Relaxed crystal structures

Y5NiS4 (C2/m), relaxed in r2SCAN:
{"group": "C2/m", "cell": {"a": 13.22, "b": 3.853, "c": 9.738, "beta": 119.99}, "sites": [["Y", "2a", 0, 0, 0], ["Y", "4i", 0.1946, 0, 0.7914], ["Y", "4i", 0.4057, 0, 0.5945], ["Ni", "2c", 0, 0, 0.5], ["S", "4i", 0.196, 0, 0.2976], ["S", "4i", 0.396, 0, 0.0904]]}

Y5NiS4 (I4/m), relaxed in r2SCAN:
{"group": "I4/m", "cell": {"a": 8.754, "c": 5.606}, "sites": [["Y", "2a", 0, 0, 0], ["Y", "8h", 0.211, 0.4024, 0], ["Ni", "2b", 0, 0, 0.5], ["S", "8h", 0.0953, 0.6945, 0]]}

Sc5SeS4 (R-3m), relaxed in r2SCAN:
{"group": "R-3m", "cell": {"a": 3.717, "c": 45.606}, "sites": [["Sc", "3a", 0, 0, 0], ["Sc", "6c", 0, 0, 0.2045], ["Sc", "6c", 0, 0, 0.3995], ["Se", "3b", 0, 0, 0.5], ["S", "6c", 0, 0, 0.098], ["S", "6c", 0, 0, 0.3006]]}

Sc5SeS4 (R-3m), relaxed in PBEsol:
{"group": "R-3m", "cell": {"a": 3.671, "c": 45.104}, "sites": [["Sc", "3a", 0, 0, 0], ["Sc", "6c", 0, 0, 0.2046], ["Sc", "6c", 0, 0, 0.3993], ["Se", "3b", 0, 0, 0.5], ["S", "6c", 0, 0, 0.0979], ["S", "6c", 0, 0, 0.3006]]}

Nd5AsS4 (I4/mmm), relaxed in r2SCAN:
{"group": "I4/mmm", "cell": {"a": 4.111, "c": 29.082}, "sites": [["Nd", "2a", 0, 0, 0], ["Nd", "4e", 0, 0, 0.201], ["Nd", "4e", 0, 0, 0.3987], ["As", "2b", 0, 0, 0.5], ["S", "4e", 0, 0, 0.1011], ["S", "4e", 0, 0, 0.2996]]}

Nd5AsS4 (I4/m), relaxed in r2SCAN:
{"group": "I4/m", "cell": {"a": 9.196, "c": 5.813}, "sites": [["Nd", "2a", 0, 0, 0], ["Nd", "8h", 0.1989, 0.3988, 0], ["As", "2b", 0, 0, 0.5], ["S", "8h", 0.1011, 0.6997, 0]]}

Er5GeS4 (I4/m), relaxed in r2SCAN:
{"group": "I4/m", "cell": {"a": 8.741, "c": 5.522}, "sites": [["Er", "2a", 0, 0, 0], ["Er", "8h", 0.201, 0.3998, 0], ["Ge", "2b", 0, 0, 0.5], ["S", "8h", 0.0999, 0.6982, 0]]}

Er5NiS4 (I4/m), relaxed in r2SCAN:
{"group": "I4/m", "cell": {"a": 8.629, "c": 5.518}, "sites": [["Er", "2a", 0, 0, 0], ["Er", "8h", 0.2125, 0.4026, 0], ["Ni", "2b", 0, 0, 0.5], ["S", "8h", 0.0946, 0.6939, 0]]}
